Relaxed structures: Im-3m Nb(110) on Pnma Ca2Sn(100)

12 cells of Nb(110) on 2 of Ca2Sn(100), with [1-10] along [001]; the film is strained by +2.3% and +2.0% in the plane and −3.4% along its normal. The learned potential PET-MAD placed the film on the substrate, for up to three pairs of terminations. DFT then relaxed up to 6 Å on each side of the interface, with the rest of the substrate held and the rest of the film rigid, and the same atoms of each slab alone.

The interface (Ca48Nb60Sn24), relaxed in r2SCAN+rVV10:
132
Lattice="0 9.5314 0 -10.081 0 0 0 0 48" pbc="T T F"
Ca -8.821 7.791 7.391
Ca -3.781 7.791 7.391
Ca -8.823 3.996 7.876
Ca -3.782 3.996 7.876
Sn -6.299 5.948 8.524
Sn -1.259 5.948 8.524
Sn -8.821 1.107 8.94
Sn -3.781 1.107 8.94
Ca -6.3 9.007 9.63
Ca -1.259 9.007 9.63
Ca -6.295 3.029 10.517
Ca -1.255 3.029 10.517
Ca -8.816 6.538 10.98
Ca -3.776 6.538 10.98
Ca -8.821 0.686 12.077
Ca -3.781 0.686 12.077
Sn -8.821 3.724 12.789
Sn -3.78 3.724 12.789
Sn -6.301 8.49 12.782
Sn -1.26 8.49 12.782
Ca -6.301 5.442 13.52
Ca -1.26 5.442 13.52
Ca -6.301 1.751 14.583
Ca -1.26 1.751 14.583
Ca -8.821 7.78 14.941
Ca -3.78 7.78 14.941
Ca -8.821 4.089 16.004
Ca -3.78 4.089 16.004
Sn -8.821 1.042 16.742
Sn -3.78 1.042 16.742
Sn -6.301 5.807 16.735
Sn -1.26 5.807 16.735
Ca -6.301 8.855 17.474
Ca -1.26 8.855 17.474
Ca -6.301 3.015 18.537
Ca -1.26 3.015 18.537
Ca -8.821 6.517 18.894
Ca -3.78 6.517 18.894
Ca -8.821 0.676 19.957
Ca -3.78 0.676 19.957
Sn -8.821 3.724 20.696
Sn -3.78 3.724 20.696
Sn -6.301 8.49 20.689
Sn -1.26 8.49 20.689
Ca -6.301 5.442 21.427
Ca -1.26 5.442 21.427
Ca -6.301 1.751 22.49
Ca -1.26 1.751 22.49
Ca -8.821 7.78 22.848
Ca -3.78 7.78 22.848
Ca -8.821 4.089 23.911
Ca -3.78 4.089 23.911
Sn -8.821 1.042 24.649
Sn -3.78 1.042 24.649
Sn -6.301 5.807 24.642
Sn -1.26 5.807 24.642
Ca -6.389 8.852 25.659
Ca -1.172 8.851 25.659
Ca -6.38 2.923 26.157
Ca -1.18 2.922 26.157
Ca -3.78 6.594 26.596
Ca -8.82 6.333 26.859
Ca -3.78 0.605 27.762
Sn -3.78 3.707 27.88
Ca -8.82 0.429 28.498
Ca -6.036 5.494 28.94
Ca -1.523 5.494 28.939
Sn -6.077 8.503 29.027
Sn -1.483 8.504 29.028
Sn -8.82 3.909 29.172
Ca -6.088 2.187 29.465
Ca -1.472 2.187 29.465
Nb -8.819 6.754 31.496
Nb -3.779 9.099 31.521
Nb -3.779 4.421 31.616
Nb -8.819 1.962 31.68
Nb -7.243 9.181 31.657
Nb -0.315 9.181 31.657
Nb -7.142 4.452 31.793
Nb -0.415 4.452 31.793
Nb -5.452 6.736 31.755
Nb -2.105 6.736 31.755
Nb -5.416 1.927 32.065
Nb -2.14 1.927 32.065
Nb -8.819 4.449 33.932
Nb -7.161 6.796 33.913
Nb -3.779 6.759 33.945
Nb -0.396 6.796 33.912
Nb -5.448 9.103 33.923
Nb -2.11 9.103 33.923
Nb -7.173 1.989 33.98
Nb -3.779 1.992 34.042
Nb -0.384 1.989 33.98
Nb -5.442 4.433 33.95
Nb -2.115 4.433 33.95
Nb -8.819 9.132 33.951
Nb -8.819 2.011 36.178
Nb -5.459 2.011 36.178
Nb -2.099 2.011 36.178
Nb -7.139 4.393 36.178
Nb -3.779 4.393 36.178
Nb -0.418 4.393 36.178
Nb -8.819 6.776 36.178
Nb -5.459 6.776 36.178
Nb -2.099 6.776 36.178
Nb -7.139 9.159 36.178
Nb -3.779 9.159 36.178
Nb -0.418 9.159 36.178
Nb -7.141 2.013 38.461
Nb -3.781 2.013 38.461
Nb -0.421 2.013 38.461
Nb -8.822 4.395 38.461
Nb -5.461 4.395 38.461
Nb -2.101 4.395 38.461
Nb -7.141 6.778 38.461
Nb -3.781 6.778 38.461
Nb -0.421 6.778 38.461
Nb -8.822 9.161 38.461
Nb -5.461 9.161 38.461
Nb -2.101 9.161 38.461
Nb -8.829 2.014 40.62
Nb -5.469 2.014 40.62
Nb -2.108 2.014 40.62
Nb -7.149 4.397 40.62
Nb -3.788 4.397 40.62
Nb -0.428 4.397 40.62
Nb -8.829 6.78 40.62
Nb -5.469 6.78 40.62
Nb -2.108 6.78 40.62
Nb -7.149 9.163 40.62
Nb -3.788 9.163 40.62
Nb -0.428 9.163 40.62

The strained slab of Im-3m Nb(110) alone (Nb60), relaxed in r2SCAN+rVV10:
60
Lattice="0 9.5314 0 -10.081 0 0 0 0 22.4" pbc="T T F"
Nb -8.82 2.026 6.791
Nb -5.459 2.026 6.791
Nb -2.099 2.025 6.791
Nb -7.139 4.409 6.792
Nb -3.779 4.408 6.792
Nb -0.419 4.408 6.791
Nb -8.819 6.791 6.791
Nb -5.459 6.792 6.791
Nb -2.099 6.791 6.791
Nb -7.139 9.175 6.792
Nb -3.779 9.175 6.791
Nb -0.419 9.174 6.791
Nb -7.134 2.026 8.953
Nb -3.773 2.026 8.953
Nb -0.413 2.025 8.953
Nb -8.814 4.408 8.953
Nb -5.453 4.409 8.954
Nb -2.093 4.408 8.953
Nb -7.134 6.791 8.954
Nb -3.773 6.791 8.953
Nb -0.413 6.791 8.953
Nb -8.814 9.174 8.953
Nb -5.453 9.174 8.954
Nb -2.093 9.174 8.954
Nb -8.807 2.025 11.202
Nb -5.447 2.025 11.202
Nb -2.087 2.025 11.202
Nb -7.127 4.407 11.202
Nb -3.767 4.407 11.202
Nb -0.406 4.407 11.202
Nb -8.807 6.79 11.202
Nb -5.447 6.79 11.202
Nb -2.087 6.79 11.202
Nb -7.127 9.173 11.202
Nb -3.767 9.173 11.202
Nb -0.406 9.173 11.202
Nb -7.13 2.026 13.486
Nb -3.769 2.026 13.486
Nb -0.409 2.026 13.486
Nb -8.81 4.409 13.486
Nb -5.449 4.409 13.486
Nb -2.089 4.409 13.486
Nb -7.13 6.792 13.486
Nb -3.769 6.792 13.486
Nb -0.409 6.792 13.486
Nb -8.81 9.175 13.486
Nb -5.449 9.175 13.486
Nb -2.089 9.175 13.486
Nb -8.817 2.028 15.644
Nb -5.457 2.028 15.644
Nb -2.096 2.028 15.644
Nb -7.137 4.411 15.644
Nb -3.776 4.411 15.644
Nb -0.416 4.411 15.644
Nb -8.817 6.794 15.644
Nb -5.457 6.794 15.644
Nb -2.096 6.794 15.644
Nb -7.137 9.177 15.644
Nb -3.776 9.177 15.644
Nb -0.416 9.177 15.644
